Relaxed structures from a DFT study of these cases:
- a 2-atom Rh cluster on Si(100)-(2×1), with one OH and one H on each dimer, and every OH on the same side of the row
- a single Rh adatom on Si(100)-(2×1), with one OH and one H on each dimer, and every OH on the same side of the row
- a 3-atom Rh cluster on Si(100)-(2×1), with one OH and one H on each dimer, and every OH on the same side of the row

They can include metastable forms and reference structures, such as a clean host or a free molecule. Learned potentials proposed many of the starting structures, and made any amorphous part.

A slab (H24O4RhSi56, net moment 1 μB), relaxed in r2SCAN+rVV10 with the first 32 atoms held:
85
Lattice="10.8715 0 0 0 10.8715 0 0 0 29.5" pbc="T T F"
H 0.806 0.806 2.006
H 6.239 0.804 2
H 1.912 1.912 2.006
H 7.35 1.914 2
H 3.524 3.524 2.006
H 8.957 3.522 2
H 4.63 4.63 2.006
H 10.068 4.632 2
H 0.804 6.239 2
H 6.242 6.242 2.006
H 7.348 7.348 2.006
H 1.914 7.35 2
H 3.522 8.957 2
H 8.959 8.959 2.006
H 4.632 10.068 2
H 10.066 10.066 2.006
Si 0 0 2.928
Si 5.436 0 2.928
Si 2.718 2.718 2.928
Si 8.154 2.718 2.928
Si 0 5.436 2.928
Si 5.436 5.436 2.928
Si 2.718 8.154 2.928
Si 8.154 8.154 2.928
Si 4.077 1.359 4.287
Si 9.513 1.359 4.287
Si 1.359 4.077 4.287
Si 6.795 4.077 4.287
Si 4.077 6.795 4.287
Si 9.513 6.795 4.287
Si 1.359 9.513 4.287
Si 6.795 9.513 4.287
Si 8.125 0.024 5.642
Si 5.447 2.702 5.637
Si 10.86 2.73 5.65
Si 8.186 5.405 5.649
Si 2.694 5.465 5.643
Si 0.015 8.142 5.638
Si 2.742 10.848 5.633
Si 5.43 8.161 5.655
Si 1.37 1.347 6.933
Si 4.075 4.083 6.919
Si 6.808 6.781 6.939
Si 9.502 9.512 6.92
Si 6.796 1.388 7.075
Si 9.526 4.066 7.088
Si 1.329 6.794 7.075
Si 4.073 9.517 7.053
Si 2.735 2.716 8.24
Si 5.472 5.388 8.246
Si 0 10.852 8.238
Si 8.195 8.118 8.251
Si 2.772 8.045 8.443
Si 5.545 10.822 8.448
Si 8.166 2.71 8.488
Si 0.009 5.425 8.491
Rh 3.56 10.029 9.485
Si 9.576 1.256 9.714
Si 1.453 4.003 9.718
Si 6.753 4.127 9.749
Si 4.171 6.655 9.724
Si 6.921 9.412 9.735
Si 3.991 1.477 9.768
Si 9.466 6.842 9.751
Si 1.246 9.602 9.767
Si 0.495 2.204 10.896
Si 7.661 5.932 10.95
Si 5.932 7.636 10.941
Si 4.984 3.197 10.987
Si 3.245 4.886 10.972
Si 10.398 8.612 10.988
Si 8.691 10.333 10.975
Si 2.213 0.515 11.053
O 10.854 2.573 12.437
H 5.363 2.831 12.385
H 8.024 5.565 12.352
H 10.764 8.23 12.385
H 2.468 0.257 12.502
O 2.703 5.287 12.494
O 5.394 8.011 12.471
O 8.162 10.742 12.499
H 0.528 3.198 12.926
H 8.698 0.516 12.971
H 3.234 5.931 12.974
H 5.919 8.654 12.959

A slab (H24O4RhSi56), relaxed in r2SCAN+rVV10 with the first 32 atoms held:
85
Lattice="10.8715 0 0 0 10.8715 0 0 0 29.5" pbc="T T F"
H 0.806 0.806 2.006
H 6.239 0.804 2
H 1.912 1.912 2.006
H 7.35 1.914 2
H 3.524 3.524 2.006
H 8.957 3.522 2
H 4.63 4.63 2.006
H 10.068 4.632 2
H 0.804 6.239 2
H 6.242 6.242 2.006
H 7.348 7.348 2.006
H 1.914 7.35 2
H 3.522 8.957 2
H 8.959 8.959 2.006
H 4.632 10.068 2
H 10.066 10.066 2.006
Si 0 0 2.928
Si 5.436 0 2.928
Si 2.718 2.718 2.928
Si 8.154 2.718 2.928
Si 0 5.436 2.928
Si 5.436 5.436 2.928
Si 2.718 8.154 2.928
Si 8.154 8.154 2.928
Si 4.077 1.359 4.287
Si 9.513 1.359 4.287
Si 1.359 4.077 4.287
Si 6.795 4.077 4.287
Si 4.077 6.795 4.287
Si 9.513 6.795 4.287
Si 1.359 9.513 4.287
Si 6.795 9.513 4.287
Si 8.139 0.018 5.642
Si 5.46 2.702 5.628
Si 2.7 5.453 5.641
Si 0.021 8.14 5.628
Si 10.85 2.738 5.65
Si 8.181 5.404 5.668
Si 5.412 8.176 5.654
Si 2.727 10.856 5.658
Si 4.093 4.08 6.912
Si 6.789 6.788 6.936
Si 9.518 9.508 6.917
Si 1.34 1.358 6.952
Si 1.373 6.822 7.047
Si 6.778 1.348 7.05
Si 9.524 4.046 7.103
Si 4.069 9.514 7.089
Si 2.756 2.711 8.224
Si 8.168 8.148 8.232
Si 5.419 5.441 8.265
Si 10.845 10.857 8.273
Si 5.439 0.001 8.49
Si 8.069 2.684 8.51
Si 0.021 5.521 8.472
Si 2.714 8.153 8.51
Rh 10.125 3.472 9.627
Si 1.53 4.097 9.636
Si 4.016 1.44 9.739
Si 9.454 6.893 9.744
Si 6.891 9.447 9.697
Si 1.266 9.576 9.749
Si 9.5 1.221 9.751
Si 6.684 4.138 9.75
Si 4.146 6.733 9.768
Si 2.19 0.528 10.918
Si 7.668 5.92 10.941
Si 5.981 7.668 10.944
Si 4.914 3.225 10.992
Si 3.218 4.937 11.014
Si 10.359 8.661 10.996
Si 8.631 10.343 11.043
Si 0.575 2.296 11.079
H 2.54 0.195 12.338
H 8.026 5.571 12.349
H 5.298 2.834 12.381
H 10.75 8.257 12.38
O 2.745 5.411 12.533
O 5.657 8.258 12.472
O 8.11 10.736 12.563
O 0.496 2.726 12.686
H 2.047 4.871 12.921
H 7.396 10.184 12.903
H 5.122 7.7 13.044
H 0.807 2.065 13.311

A slab (H24O4RhSi56), relaxed in PBEsol with the first 32 atoms held:
85
Lattice="10.8715 0 0 0 10.8715 0 0 0 29.5" pbc="T T F"
H 0.806 0.806 2.006
H 6.239 0.804 2
H 1.912 1.912 2.006
H 7.35 1.914 2
H 3.524 3.524 2.006
H 8.957 3.522 2
H 4.63 4.63 2.006
H 10.068 4.632 2
H 0.804 6.239 2
H 6.242 6.242 2.006
H 7.348 7.348 2.006
H 1.914 7.35 2
H 3.522 8.957 2
H 8.959 8.959 2.006
H 4.632 10.068 2
H 10.066 10.066 2.006
Si 0 0 2.928
Si 5.436 0 2.928
Si 2.718 2.718 2.928
Si 8.154 2.718 2.928
Si 0 5.436 2.928
Si 5.436 5.436 2.928
Si 2.718 8.154 2.928
Si 8.154 8.154 2.928
Si 4.077 1.359 4.287
Si 9.513 1.359 4.287
Si 1.359 4.077 4.287
Si 6.795 4.077 4.287
Si 4.077 6.795 4.287
Si 9.513 6.795 4.287
Si 1.359 9.513 4.287
Si 6.795 9.513 4.287
Si 8.139 0.018 5.637
Si 5.462 2.705 5.624
Si 10.846 2.74 5.644
Si 2.7 5.453 5.637
Si 0.023 8.143 5.622
Si 8.179 5.398 5.673
Si 5.41 8.176 5.653
Si 2.721 10.854 5.657
Si 1.324 1.352 6.946
Si 4.096 4.086 6.907
Si 6.776 6.78 6.936
Si 9.519 9.51 6.91
Si 6.778 1.348 7.039
Si 1.381 6.83 7.036
Si 9.521 4.036 7.1
Si 4.063 9.51 7.086
Si 2.761 2.696 8.195
Si 8.172 8.137 8.212
Si 5.401 5.448 8.284
Si 10.826 10.863 8.281
Si 0.019 5.541 8.448
Si 5.435 0.003 8.473
Si 8.05 2.673 8.518
Si 2.715 8.151 8.518
Rh 10.099 3.502 9.54
Si 1.538 4.107 9.57
Si 4.015 1.438 9.722
Si 6.672 4.133 9.748
Si 9.456 6.894 9.733
Si 6.897 9.448 9.656
Si 1.256 9.577 9.738
Si 9.484 1.228 9.771
Si 4.131 6.737 9.809
Si 2.17 0.546 10.883
Si 7.671 5.914 10.92
Si 6.01 7.676 10.926
Si 0.583 2.333 11.005
Si 4.895 3.225 10.978
Si 3.185 4.909 11.013
Si 10.35 8.668 10.982
Si 8.612 10.326 11.04
H 2.501 0.242 12.326
H 8.027 5.579 12.344
H 5.273 2.824 12.379
H 10.74 8.261 12.377
O 2.622 5.271 12.538
O 5.77 8.325 12.462
O 0.542 2.833 12.612
O 8.029 10.632 12.566
H 1.906 4.663 12.816
H 7.294 10.036 12.816
H 5.368 7.736 13.123
H 0.818 2.156 13.253

A slab (H24O4RhSi56), relaxed in rev-vdW-DF2 with the first 32 atoms held:
85
Lattice="10.8715 0 0 0 10.8715 0 0 0 29.5" pbc="T T F"
H 0.806 0.806 2.006
H 6.239 0.804 2
H 1.912 1.912 2.006
H 7.35 1.914 2
H 3.524 3.524 2.006
H 8.957 3.522 2
H 4.63 4.63 2.006
H 10.068 4.632 2
H 0.804 6.239 2
H 6.242 6.242 2.006
H 7.348 7.348 2.006
H 1.914 7.35 2
H 3.522 8.957 2
H 8.959 8.959 2.006
H 4.632 10.068 2
H 10.066 10.066 2.006
Si 0 0 2.928
Si 5.436 0 2.928
Si 2.718 2.718 2.928
Si 8.154 2.718 2.928
Si 0 5.436 2.928
Si 5.436 5.436 2.928
Si 2.718 8.154 2.928
Si 8.154 8.154 2.928
Si 4.077 1.359 4.287
Si 9.513 1.359 4.287
Si 1.359 4.077 4.287
Si 6.795 4.077 4.287
Si 4.077 6.795 4.287
Si 9.513 6.795 4.287
Si 1.359 9.513 4.287
Si 6.795 9.513 4.287
Si 5.458 2.702 5.637
Si 0.02 8.141 5.636
Si 8.141 0.017 5.652
Si 10.85 2.738 5.661
Si 8.18 5.404 5.678
Si 2.702 5.451 5.652
Si 5.413 8.175 5.665
Si 2.725 10.858 5.669
Si 4.093 4.079 6.934
Si 9.519 9.507 6.938
Si 1.339 1.359 6.975
Si 6.789 6.788 6.957
Si 6.776 1.346 7.064
Si 9.524 4.047 7.12
Si 1.376 6.824 7.062
Si 4.07 9.514 7.106
Si 2.758 2.708 8.256
Si 5.421 5.438 8.295
Si 8.171 8.145 8.262
Si 10.845 10.855 8.303
Si 5.441 0 8.516
Si 8.068 2.682 8.531
Si 0.024 5.521 8.493
Si 2.715 8.152 8.535
Rh 10.126 3.469 9.678
Si 1.538 4.103 9.672
Si 6.892 9.446 9.735
Si 9.49 1.212 9.783
Si 4.02 1.436 9.78
Si 6.688 4.133 9.787
Si 4.145 6.734 9.805
Si 9.459 6.887 9.78
Si 1.267 9.572 9.786
Si 2.196 0.519 10.969
Si 4.921 3.22 11.042
Si 7.675 5.912 10.988
Si 5.983 7.666 10.987
Si 10.364 8.653 11.046
Si 0.578 2.292 11.14
Si 3.222 4.94 11.064
Si 8.631 10.34 11.093
H 2.557 0.174 12.393
H 5.314 2.82 12.438
H 8.038 5.558 12.404
H 10.766 8.241 12.435
O 5.654 8.274 12.525
O 2.743 5.432 12.592
O 8.102 10.75 12.623
O 0.496 2.733 12.759
H 2.042 4.885 12.991
H 7.383 10.192 12.97
H 5.112 7.715 13.107
H 0.801 2.063 13.395

A slab (H24O4Rh2Si56), relaxed in r2SCAN+rVV10 with the first 32 atoms held:
86
Lattice="10.8715 0 0 0 10.8715 0 0 0 29.5" pbc="T T F"
H 0.806 0.806 2.006
H 6.239 0.804 2
H 1.912 1.912 2.006
H 7.35 1.914 2
H 3.524 3.524 2.006
H 8.957 3.522 2
H 4.63 4.63 2.006
H 10.068 4.632 2
H 0.804 6.239 2
H 6.242 6.242 2.006
H 7.348 7.348 2.006
H 1.914 7.35 2
H 3.522 8.957 2
H 8.959 8.959 2.006
H 4.632 10.068 2
H 10.066 10.066 2.006
Si 0 0 2.928
Si 5.436 0 2.928
Si 2.718 2.718 2.928
Si 8.154 2.718 2.928
Si 0 5.436 2.928
Si 5.436 5.436 2.928
Si 2.718 8.154 2.928
Si 8.154 8.154 2.928
Si 4.077 1.359 4.287
Si 9.513 1.359 4.287
Si 1.359 4.077 4.287
Si 6.795 4.077 4.287
Si 4.077 6.795 4.287
Si 9.513 6.795 4.287
Si 1.359 9.513 4.287
Si 6.795 9.513 4.287
Si 10.858 2.707 5.624
Si 8.143 5.421 5.622
Si 2.729 5.45 5.624
Si 0.015 8.165 5.622
Si 8.137 0.012 5.663
Si 5.445 2.703 5.665
Si 5.425 8.171 5.663
Si 2.733 10.863 5.666
Si 1.356 1.378 6.97
Si 9.38 3.946 6.97
Si 4.057 4.078 6.968
Si 6.808 6.789 6.962
Si 1.493 6.93 6.969
Si 9.516 9.497 6.962
Si 6.776 1.339 7.093
Si 4.099 9.534 7.093
Si 0.015 5.424 7.873
Si 2.638 2.797 8.326
Si 5.442 5.426 8.281
Si 8.253 8.052 8.306
Si 0.007 10.863 8.281
Si 5.44 10.87 8.523
Si 8.09 2.654 8.554
Si 2.785 8.22 8.552
Rh 9.74 4.305 9.438
Rh 1.137 6.568 9.437
Si 6.909 9.389 9.733
Si 9.571 1.253 9.785
Si 3.974 1.464 9.755
Si 6.698 4.123 9.793
Si 4.171 6.726 9.783
Si 9.569 6.74 9.841
Si 1.315 9.61 9.793
Si 1.311 4.12 9.866
Si 2.195 0.556 10.998
Si 0.442 2.251 11.045
Si 4.883 3.243 11.001
Si 7.709 5.88 11.024
Si 5.989 7.615 10.992
Si 10.433 8.599 11.024
Si 8.678 10.299 10.992
Si 3.17 4.978 11.053
H 2.569 0.209 12.404
H 5.232 2.864 12.404
H 7.979 5.502 12.445
H 10.809 8.328 12.445
O 5.496 8.02 12.53
O 8.134 10.643 12.528
O 10.76 2.494 12.598
O 2.785 5.402 12.614
H 8.664 0.4 13.03
H 3.357 6.055 13.028
H 6.052 8.651 12.998
H 0.371 3.14 13.122

A slab (H24O4Rh2Si56), relaxed in PBEsol with the first 32 atoms held:
86
Lattice="10.8715 0 0 0 10.8715 0 0 0 29.5" pbc="T T F"
H 0.806 0.806 2.006
H 6.239 0.804 2
H 1.912 1.912 2.006
H 7.35 1.914 2
H 3.524 3.524 2.006
H 8.957 3.522 2
H 4.63 4.63 2.006
H 10.068 4.632 2
H 0.804 6.239 2
H 6.242 6.242 2.006
H 7.348 7.348 2.006
H 1.914 7.35 2
H 3.522 8.957 2
H 8.959 8.959 2.006
H 4.632 10.068 2
H 10.066 10.066 2.006
Si 0 0 2.928
Si 5.436 0 2.928
Si 2.718 2.718 2.928
Si 8.154 2.718 2.928
Si 0 5.436 2.928
Si 5.436 5.436 2.928
Si 2.718 8.154 2.928
Si 8.154 8.154 2.928
Si 4.077 1.359 4.287
Si 9.513 1.359 4.287
Si 1.359 4.077 4.287
Si 6.795 4.077 4.287
Si 4.077 6.795 4.287
Si 9.513 6.795 4.287
Si 1.359 9.513 4.287
Si 6.795 9.513 4.287
Si 10.858 2.709 5.622
Si 2.727 5.449 5.621
Si 8.144 5.422 5.62
Si 0.014 8.163 5.62
Si 8.137 0.01 5.657
Si 5.442 2.704 5.661
Si 5.427 8.171 5.657
Si 2.732 10.866 5.661
Si 1.356 1.381 6.965
Si 9.36 3.926 6.966
Si 4.053 4.078 6.963
Si 6.809 6.79 6.956
Si 1.514 6.95 6.964
Si 9.515 9.496 6.955
Si 6.769 1.332 7.078
Si 4.107 9.542 7.077
Si 0.015 5.426 7.841
Si 2.628 2.807 8.323
Si 5.442 5.425 8.271
Si 8.27 8.036 8.297
Si 0.008 10.862 8.271
Si 8.074 2.633 8.545
Si 2.806 8.238 8.543
Si 5.443 10.867 8.516
Rh 9.729 4.277 9.413
Rh 1.17 6.582 9.41
Si 3.971 1.468 9.735
Si 6.917 9.375 9.712
Si 9.562 1.246 9.771
Si 1.288 4.14 9.84
Si 6.695 4.113 9.775
Si 4.17 6.729 9.768
Si 9.599 6.712 9.806
Si 1.324 9.613 9.774
Si 2.175 0.582 10.967
Si 0.418 2.272 11.02
Si 4.857 3.261 10.971
Si 3.144 4.995 11.03
Si 7.738 5.855 10.985
Si 6.015 7.59 10.966
Si 10.456 8.57 10.986
Si 8.698 10.267 10.968
H 2.538 0.248 12.392
H 5.195 2.893 12.393
H 7.996 5.489 12.422
H 10.821 8.309 12.423
O 5.545 7.984 12.523
O 8.166 10.591 12.522
O 10.757 2.485 12.593
O 2.79 5.402 12.61
H 8.705 0.363 13.015
H 3.382 6.064 13.006
H 6.118 8.628 12.975
H 0.38 3.14 13.114

A slab (H24O4Rh2Si56), relaxed in rev-vdW-DF2 with the first 32 atoms held:
86
Lattice="10.8715 0 0 0 10.8715 0 0 0 29.5" pbc="T T F"
H 0.806 0.806 2.006
H 6.239 0.804 2
H 1.912 1.912 2.006
H 7.35 1.914 2
H 3.524 3.524 2.006
H 8.957 3.522 2
H 4.63 4.63 2.006
H 10.068 4.632 2
H 0.804 6.239 2
H 6.242 6.242 2.006
H 7.348 7.348 2.006
H 1.914 7.35 2
H 3.522 8.957 2
H 8.959 8.959 2.006
H 4.632 10.068 2
H 10.066 10.066 2.006
Si 0 0 2.928
Si 5.436 0 2.928
Si 2.718 2.718 2.928
Si 8.154 2.718 2.928
Si 0 5.436 2.928
Si 5.436 5.436 2.928
Si 2.718 8.154 2.928
Si 8.154 8.154 2.928
Si 4.077 1.359 4.287
Si 9.513 1.359 4.287
Si 1.359 4.077 4.287
Si 6.795 4.077 4.287
Si 4.077 6.795 4.287
Si 9.513 6.795 4.287
Si 1.359 9.513 4.287
Si 6.795 9.513 4.287
Si 10.861 2.704 5.635
Si 2.733 5.447 5.634
Si 8.139 5.425 5.632
Si 0.011 8.168 5.632
Si 8.138 0.01 5.673
Si 5.443 2.704 5.676
Si 5.427 8.17 5.673
Si 2.732 10.865 5.677
Si 1.356 1.378 6.995
Si 9.364 3.93 6.98
Si 4.056 4.077 6.994
Si 6.807 6.79 6.987
Si 1.508 6.946 6.98
Si 9.515 9.498 6.986
Si 6.772 1.335 7.108
Si 4.104 9.538 7.107
Si 0.015 5.422 7.87
Si 5.441 5.426 8.315
Si 8.256 8.048 8.338
Si 0.007 10.863 8.315
Si 2.634 2.8 8.362
Si 8.082 2.644 8.583
Si 2.794 8.228 8.581
Si 5.44 10.87 8.551
Rh 9.735 4.303 9.466
Rh 1.136 6.57 9.466
Si 9.57 1.257 9.825
Si 3.976 1.464 9.795
Si 6.702 4.122 9.832
Si 4.165 6.725 9.824
Si 6.909 9.388 9.772
Si 1.317 9.607 9.831
Si 1.31 4.12 9.916
Si 9.568 6.742 9.885
Si 5.985 7.616 11.04
Si 8.677 10.301 11.04
Si 2.2 0.548 11.051
Si 0.44 2.249 11.1
Si 4.891 3.238 11.053
Si 3.17 4.979 11.109
Si 7.714 5.874 11.077
Si 10.44 8.595 11.077
H 2.587 0.19 12.461
H 5.251 2.847 12.461
H 7.987 5.485 12.504
H 10.826 8.319 12.504
O 5.476 8.03 12.587
O 8.111 10.647 12.585
O 10.742 2.478 12.666
O 2.781 5.404 12.684
H 8.64 0.413 13.096
H 3.358 6.066 13.103
H 6.035 8.671 13.059
H 0.35 3.133 13.201

A slab (H24O4Rh3Si56), relaxed in r2SCAN+rVV10 with the first 32 atoms held:
87
Lattice="10.8715 0 0 0 10.8715 0 0 0 29.5" pbc="T T F"
H 0.806 0.806 2.006
H 6.239 0.804 2
H 1.912 1.912 2.006
H 7.35 1.914 2
H 3.524 3.524 2.006
H 8.957 3.522 2
H 4.63 4.63 2.006
H 10.068 4.632 2
H 0.804 6.239 2
H 6.242 6.242 2.006
H 7.348 7.348 2.006
H 1.914 7.35 2
H 3.522 8.957 2
H 8.959 8.959 2.006
H 4.632 10.068 2
H 10.066 10.066 2.006
Si 0 0 2.928
Si 5.436 0 2.928
Si 2.718 2.718 2.928
Si 8.154 2.718 2.928
Si 0 5.436 2.928
Si 5.436 5.436 2.928
Si 2.718 8.154 2.928
Si 8.154 8.154 2.928
Si 4.077 1.359 4.287
Si 9.513 1.359 4.287
Si 1.359 4.077 4.287
Si 6.795 4.077 4.287
Si 4.077 6.795 4.287
Si 9.513 6.795 4.287
Si 1.359 9.513 4.287
Si 6.795 9.513 4.287
Si 0.007 2.717 5.645
Si 5.445 2.707 5.624
Si 8.161 5.435 5.622
Si 2.699 5.454 5.644
Si 5.418 8.178 5.645
Si 8.159 10.86 5.646
Si 0.011 8.148 5.657
Si 2.72 10.862 5.66
Si 4.066 4.059 6.928
Si 6.806 6.811 6.935
Si 1.328 1.33 6.991
Si 6.768 1.342 7.012
Si 9.532 4.123 7.004
Si 9.56 9.549 6.992
Si 1.371 6.809 7.065
Si 4.074 9.512 7.068
Si 5.414 5.452 8.215
Si 8.363 2.523 8.25
Si 2.75 2.675 8.264
Si 8.198 8.135 8.271
Si 10.775 0.105 8.423
Si 0.07 5.391 8.449
Si 2.708 8.179 8.473
Si 5.471 10.834 8.471
Si 1.422 3.925 9.726
Si 4.133 6.734 9.691
Si 9.489 6.812 9.731
Si 4.053 1.403 9.757
Rh 6.568 1.944 9.84
Rh 8.941 4.358 9.786
Si 6.886 9.431 9.766
Si 1.32 9.608 9.751
Si 6.576 4.301 9.88
Rh 9.473 1.461 9.973
Si 8.898 10.299 10.656
Si 3.19 4.935 10.899
Si 5.926 7.639 10.939
Si 2.305 0.464 11.023
Si 10.483 8.535 10.963
Si 0.561 2.136 11.09
Si 4.867 3.212 11.128
Si 7.69 6.008 11.121
Si 8.21 2.732 11.333
H 2.748 0.035 12.382
O 2.822 5.466 12.434
H 10.745 8.23 12.399
O 5.467 8.055 12.475
H 5.036 2.992 12.596
H 7.907 5.83 12.592
O 0.536 2.705 12.665
H 4.729 7.556 12.841
H 2.241 4.876 12.93
O 8.204 2.916 12.964
H 10.532 2.79 13.06
H 7.773 3.699 13.326

A slab (H24O4Rh3Si56), relaxed in PBEsol with the first 32 atoms held:
87
Lattice="10.8715 0 0 0 10.8715 0 0 0 29.5" pbc="T T F"
H 0.806 0.806 2.006
H 6.239 0.804 2
H 1.912 1.912 2.006
H 7.35 1.914 2
H 3.524 3.524 2.006
H 8.957 3.522 2
H 4.63 4.63 2.006
H 10.068 4.632 2
H 0.804 6.239 2
H 6.242 6.242 2.006
H 7.348 7.348 2.006
H 1.914 7.35 2
H 3.522 8.957 2
H 8.959 8.959 2.006
H 4.632 10.068 2
H 10.066 10.066 2.006
Si 0 0 2.928
Si 5.436 0 2.928
Si 2.718 2.718 2.928
Si 8.154 2.718 2.928
Si 0 5.436 2.928
Si 5.436 5.436 2.928
Si 2.718 8.154 2.928
Si 8.154 8.154 2.928
Si 4.077 1.359 4.287
Si 9.513 1.359 4.287
Si 1.359 4.077 4.287
Si 6.795 4.077 4.287
Si 4.077 6.795 4.287
Si 9.513 6.795 4.287
Si 1.359 9.513 4.287
Si 6.795 9.513 4.287
Si 0.005 2.719 5.644
Si 5.444 2.702 5.618
Si 8.16 5.439 5.615
Si 2.698 5.455 5.636
Si 5.418 8.18 5.638
Si 0.007 8.148 5.654
Si 2.722 10.861 5.654
Si 8.157 10.862 5.652
Si 4.055 4.048 6.911
Si 6.811 6.82 6.924
Si 1.327 1.324 6.979
Si 6.747 1.331 7.018
Si 9.539 4.141 6.998
Si 9.561 9.548 6.993
Si 1.379 6.814 7.053
Si 4.072 9.506 7.059
Si 8.386 2.499 8.203
Si 5.413 5.445 8.173
Si 2.749 2.663 8.256
Si 8.2 8.136 8.279
Si 10.789 0.097 8.413
Si 0.102 5.39 8.436
Si 2.717 8.172 8.469
Si 5.465 10.802 8.475
Si 4.057 1.388 9.736
Si 1.419 3.908 9.72
Rh 8.991 4.346 9.703
Si 4.141 6.705 9.668
Si 9.513 6.804 9.705
Si 1.334 9.607 9.743
Rh 6.574 1.897 9.764
Si 6.61 4.266 9.787
Si 6.865 9.405 9.787
Rh 9.482 1.444 9.926
Si 8.9 10.277 10.589
Si 3.221 4.89 10.866
Si 5.946 7.559 10.926
Si 10.486 8.535 10.938
Si 2.306 0.471 11.012
Si 0.545 2.117 11.069
Si 4.921 3.187 11.077
Si 7.73 5.95 11.064
Si 8.214 2.733 11.266
H 2.749 0.043 12.385
O 2.874 5.411 12.419
H 10.723 8.249 12.395
O 5.484 7.89 12.489
H 5.102 2.98 12.556
H 7.926 5.752 12.552
O 0.485 2.667 12.655
H 4.724 7.367 12.804
O 8.236 2.958 12.904
H 2.275 4.816 12.906
H 10.445 2.794 12.986
H 7.953 3.843 13.204

A slab (H24O4Rh3Si56), relaxed in rev-vdW-DF2 with the first 32 atoms held:
87
Lattice="10.8715 0 0 0 10.8715 0 0 0 29.5" pbc="T T F"
H 0.806 0.806 2.006
H 6.239 0.804 2
H 1.912 1.912 2.006
H 7.35 1.914 2
H 3.524 3.524 2.006
H 8.957 3.522 2
H 4.63 4.63 2.006
H 10.068 4.632 2
H 0.804 6.239 2
H 6.242 6.242 2.006
H 7.348 7.348 2.006
H 1.914 7.35 2
H 3.522 8.957 2
H 8.959 8.959 2.006
H 4.632 10.068 2
H 10.066 10.066 2.006
Si 0 0 2.928
Si 5.436 0 2.928
Si 2.718 2.718 2.928
Si 8.154 2.718 2.928
Si 0 5.436 2.928
Si 5.436 5.436 2.928
Si 2.718 8.154 2.928
Si 8.154 8.154 2.928
Si 4.077 1.359 4.287
Si 9.513 1.359 4.287
Si 1.359 4.077 4.287
Si 6.795 4.077 4.287
Si 4.077 6.795 4.287
Si 9.513 6.795 4.287
Si 1.359 9.513 4.287
Si 6.795 9.513 4.287
Si 5.444 2.708 5.634
Si 8.157 5.437 5.632
Si 0.008 2.715 5.652
Si 2.697 5.454 5.655
Si 0.006 8.151 5.67
Si 5.418 8.178 5.657
Si 2.719 10.863 5.67
Si 8.162 10.858 5.653
Si 4.061 4.056 6.949
Si 1.323 1.326 7.011
Si 6.771 1.341 7.025
Si 9.526 4.117 7.017
Si 6.804 6.811 6.961
Si 9.557 9.551 7.019
Si 1.365 6.807 7.082
Si 4.074 9.515 7.087
Si 5.408 5.45 8.245
Si 8.362 2.517 8.284
Si 2.743 2.673 8.294
Si 8.193 8.139 8.31
Si 10.769 0.112 8.457
Si 0.056 5.384 8.47
Si 2.701 8.182 8.492
Si 5.477 10.843 8.494
Si 4.117 6.734 9.726
Si 4.053 1.406 9.791
Si 1.396 3.915 9.759
Si 9.485 6.811 9.771
Si 6.878 9.441 9.81
Si 1.319 9.61 9.785
Rh 6.558 1.947 9.92
Si 6.548 4.319 9.948
Rh 8.925 4.364 9.851
Rh 9.473 1.461 10.029
Si 8.891 10.291 10.735
Si 3.154 4.942 10.941
Si 5.903 7.652 10.985
Si 10.492 8.524 11.011
Si 2.32 0.452 11.073
Si 0.572 2.122 11.15
Si 4.834 3.22 11.196
Si 7.68 6.033 11.187
Si 8.214 2.733 11.418
H 2.78 0.009 12.433
O 2.766 5.494 12.481
O 5.431 8.082 12.529
H 10.772 8.205 12.451
O 0.564 2.704 12.737
H 4.995 2.991 12.674
H 7.9 5.851 12.668
H 4.702 7.559 12.906
H 2.186 4.892 12.984
H 10.551 2.799 13.135
O 8.227 2.928 13.064
H 7.813 3.737 13.415
